Relaxed surfaces of LiPb3SiSe4Br3 (P63)

Miller indices refer to the conventional cell with roughly a = 11.2 Å, c = 6.3 Å. A slab's termination, or an adsorbate's site, needn't be the most stable one. Unless it was free, the lattice is the bulk crystal's, which may come from another functional.

A (10-10) slab (12 Br, 4 Li, 12 Pb, 16 Se and 4 Si atoms), relaxed in r2SCAN with the first 26 atoms held:
48
Lattice="6.2871 0 0 0 11.1006 0 0 0 33.2815" pbc="T T F"
Pb 3.726 5.053 11.734
Se 5.202 1.998 11.892
Se 5.202 9.464 12.517
Se 2.058 7.187 12.998
Se 2.058 3.552 13.623
Pb 0.582 0.498 13.781
Si 1.224 5.55 14.359
Se 5.247 5.55 14.359
Pb 3.726 8.073 15.241
Br 3.967 0.421 15.353
Pb 3.726 3.525 16.103
Br 0.823 9.397 16.094
Se 2.058 5.911 16.458
Br 0.823 2.125 16.823
Li 2.345 0 17.564
Li 5.488 0 17.564
Br 3.967 8.975 18.304
Se 5.202 5.189 18.67
Br 3.967 1.704 19.034
Pb 0.582 7.575 19.025
Br 0.823 10.679 19.775
Pb 0.582 3.028 19.887
Se 2.103 5.55 20.768
Si 4.368 5.55 20.768
Pb 3.726 10.603 21.347
Se 5.202 7.548 21.505
Br 0.759 7.176 7.215
Li 2.37 5.692 8.334
Br 3.965 3.7 8.373
Li 5.458 5.702 8.353
Se 5.124 10.771 9.023
Pb 0.555 1.945 9.554
Br 3.913 7.363 9.562
Pb 0.481 8.568 10.118
Br 0.78 5.048 10.315
Si 4.367 11.082 11.146
Se 2.098 11.065 11.179
Se 5.163 3.89 22.14
Se 2.142 1.666 22.637
Se 2.031 9.096 23.311
Pb 0.406 5.915 23.53
Se 5.309 0.25 23.85
Si 1.274 0.044 24.006
Pb 3.447 2.816 24.938
Br 4.075 6.097 24.982
Pb 3.95 9.327 25.394
Br 0.844 3.777 25.663
Se 2.067 0.315 26.113

A (10-10) slab (12 Br, 4 Li, 12 Pb, 16 Se and 4 Si atoms), relaxed in r2SCAN:
48
Lattice="6.2871 0 0 0 11.1006 0 0 0 33.6468" pbc="T T F"
Br 4.237 8.809 7.599
Li 5.272 10.952 7.833
Se 5.147 5.148 8.349
Br 4.068 1.744 8.727
Pb 0.402 7.598 8.731
Br 0.861 10.643 9.433
Pb 0.532 3.06 9.617
Si 4.374 5.518 10.446
Se 2.12 5.521 10.499
Pb 3.68 10.626 10.937
Se 5.184 7.548 11.17
Se 5.26 3.908 11.828
Se 2.065 1.624 12.254
Se 2.062 9.096 12.88
Pb 0.663 6.079 13.065
Si 1.216 11.087 13.614
Se 5.24 11.093 13.582
Pb 3.733 2.5 14.509
Br 3.952 5.967 14.603
Pb 3.73 9.078 15.343
Br 0.829 3.853 15.351
Se 2.045 0.352 15.715
Br 0.823 7.679 16.093
Li 5.492 5.548 16.823
Li 2.348 5.553 16.824
Br 3.967 3.422 17.554
Se 5.189 10.749 17.932
Pb 0.586 2.022 18.304
Br 3.972 7.248 18.296
Br 0.808 5.134 19.044
Pb 0.589 8.6 19.138
Si 4.36 0.013 20.033
Se 2.097 0.007 20.065
Pb 3.807 5.021 20.582
Se 5.206 2.005 20.766
Se 5.208 9.476 21.393
Se 2.116 7.193 21.819
Se 2.04 3.553 22.477
Pb 0.536 0.475 22.71
Se 5.264 5.58 23.148
Si 1.23 5.582 23.201
Pb 3.676 8.041 24.029
Br 4.005 0.458 24.214
Pb 3.545 3.502 24.915
Br 0.924 9.356 24.92
Se 2.004 5.952 25.298
Li 2.128 0.148 25.813
Br 1.094 2.291 26.047

A (21-31) slab (24 Br, 8 Li, 24 Pb, 32 Se and 8 Si atoms), relaxed in r2SCAN with the first 38 atoms held:
96
Lattice="12.7574 0 0 -1.3674 16.7172 0 0 0 27.7949" pbc="T T F"
Br 7.77 3.529 11.512
Si -0.421 11.665 11.517
Li 8.504 6.145 11.553
Pb 3.206 8.784 11.623
Br 9.187 8.832 11.645
Se 0.906 13.488 11.897
Si 4.226 1.266 12.041
Br 11.102 5.493 12
Br 5.788 10.639 12.01
Pb 4.291 13.579 12.154
Se 2.077 0.631 12.495
Pb 8.908 11.922 12.775
Li 6.954 8.382 13.126
Pb 5.188 4.572 13.286
Se 8.77 0.14 13.502
Se 11.611 10.907 13.549
Se 10.354 14.529 13.53
Pb 9.805 2.915 13.908
Se 5.24 1.737 14.036
Se 1.031 7.688 13.99
Se 2.244 4.13 14.054
Br 8.071 6.198 14.293
Br 2.756 11.344 14.303
Pb 10.89 7.709 14.438
Br 4.672 8.005 14.658
Li 5.405 10.62 14.699
Si 9.238 16.141 14.663
Pb 0.108 13.26 14.769
Br 6.088 13.308 14.791
Se 11.932 1.247 15.043
Br 8.004 9.968 15.146
Si 1.128 5.742 15.187
Br 2.69 15.114 15.156
Pb 2.56 1.337 15.3
Se 11.736 5.106 15.641
Pb 5.81 16.398 15.921
Li 3.856 12.858 16.272
Pb 2.09 9.047 16.432
Se 1.128 7.763 7.086
Se 4.205 5.649 7.157
Se 5.819 15.241 7.644
Br 8.275 2.492 7.911
Se 7.164 11.759 7.859
Pb 1.672 10.445 7.952
Si 2.944 7.039 8.287
Br 9.521 15.899 8.312
Br 12.066 4.193 8.362
Li 11.967 1.453 8.564
Pb 3.136 15.457 8.564
Se 4.01 9.09 8.742
Br 1.621 1.038 8.879
Pb 6.255 4.555 8.934
Br 8.705 6.303 8.858
Si 6.008 13.332 8.917
Se 3.787 12.775 9.35
Pb 12.187 6.917 9.449
Pb 6.974 9.441 9.425
Li 9.799 3.849 9.57
Pb 8.54 0.033 9.814
Se 2.108 6.341 10.339
Se 10.566 12.37 10.289
Se 0.601 9.868 10.522
Se 4.147 3.199 10.831
Se 6.943 13.949 10.919
Pb 11.429 15.176 10.861
Se 4.148 16.399 11.038
Br 11.155 1.688 11.076
Pb 1.222 3.091 11.066
Br 5.796 6.854 11.151
Se 8.651 2.378 16.609
Se 8.488 15.353 16.653
Se 5.747 4.73 16.903
Pb 7.128 7.512 17.069
Se 2.141 6.203 17.179
Se 11.784 8.614 17.153
Se 10.596 12.098 17.18
Br -0.558 15.743 17.32
Br 4.93 10.499 17.351
Pb 7.621 11.899 17.521
Pb 11.182 1.019 17.768
Br 4.417 0.995 17.897
Si 7.674 3.985 17.935
Br 1.697 12.485 17.897
Se 8.996 5.811 18.259
Pb 12.134 5.957 18.304
Br 5.208 14.291 18.267
Br 0.946 2.716 18.466
Si 10.677 10.188 18.464
Se 8.52 9.592 18.943
Li 2.113 0.436 18.972
Li 2.881 14.591 18.957
Pb 4.535 3.574 19.16
Pb -0.642 13.186 19.423
Se 7.145 3.075 19.908
Se 11.857 10.498 20.316
Br 1.379 15.46 20.675

A (12-30) slab (18 Br, 6 Li, 18 Pb, 24 Se and 6 Si atoms), relaxed in r2SCAN with the first 40 atoms held:
72
Lattice="6.2871 0 0 0 29.3695 0 0 0 29.397" pbc="T T F"
Pb 3.726 -0.003 11.513
Se 2.058 26.926 11.955
Se 2.058 6.745 12.137
Se 2.103 14.685 12.276
Si 4.368 14.685 12.276
Br 3.967 3.22 12.747
Se 2.058 10.384 12.736
Br 0.823 0.969 12.751
Se 5.202 12.692 13.027
Br 0.823 19.856 13.016
Br 3.967 22.107 13.012
Si 1.224 8.391 13.487
Se 5.247 8.391 13.487
Se 5.202 16.331 13.626
Se 5.202 25.52 13.809
Pb 0.582 23.079 14.251
Pb 3.726 5.907 14.472
Pb 3.726 19.27 14.477
Li 2.345 2.098 14.698
Li 5.488 2.098 14.698
Br 0.823 4.348 14.694
Br 3.967 29.217 14.703
Pb 0.582 14.296 14.92
Pb 0.582 27.658 14.925
Pb 3.726 10.486 15.146
Se 2.058 8.045 15.588
Se 2.058 17.234 15.771
Se 2.103 25.174 15.91
Si 4.368 25.174 15.91
Br 0.823 11.458 16.385
Br 3.967 13.709 16.381
Se 2.058 20.873 16.37
Br 0.823 0.976 16.65
Br 3.967 3.227 16.646
Se 5.202 23.181 16.661
Si 1.224 18.88 17.121
Se 5.247 18.88 17.121
Se 5.202 26.82 17.26
Se 5.202 6.639 17.442
Pb 0.582 4.198 17.884
Pb 3.894 27.526 7.651
Se 2.03 25.591 8.454
Br 3.861 22.127 9.038
Se 2.006 29.196 8.952
Br 0.675 19.64 9.123
Si 1.264 27.234 9.857
Se 5.085 14.907 10.129
Se 5.287 27.107 10.068
Li 2.263 20.896 10.567
Li 5.385 20.938 10.6
Pb 0.634 12.843 10.771
Pb 3.535 24.439 10.807
Pb 3.735 8.745 11.146
Br 3.886 18.679 11.122
Br 0.793 23.235 11.144
Pb 0.297 17.542 11.173
Pb 3.441 16.023 18.224
Br 3.937 10.33 18.253
Br 0.743 14.886 18.275
Pb 0.592 24.82 18.251
Pb 0.392 9.126 18.59
Pb 3.778 20.722 18.626
Li 2.241 12.627 18.797
Li 5.407 12.669 18.83
Se 2.143 6.458 19.329
Se 1.941 18.658 19.268
Si 4.407 6.331 19.54
Br 3.819 13.925 20.274
Se 5.15 4.369 20.445
Br 0.717 11.439 20.359
Se 5.173 7.974 20.943
Pb 0.75 6.039 21.746
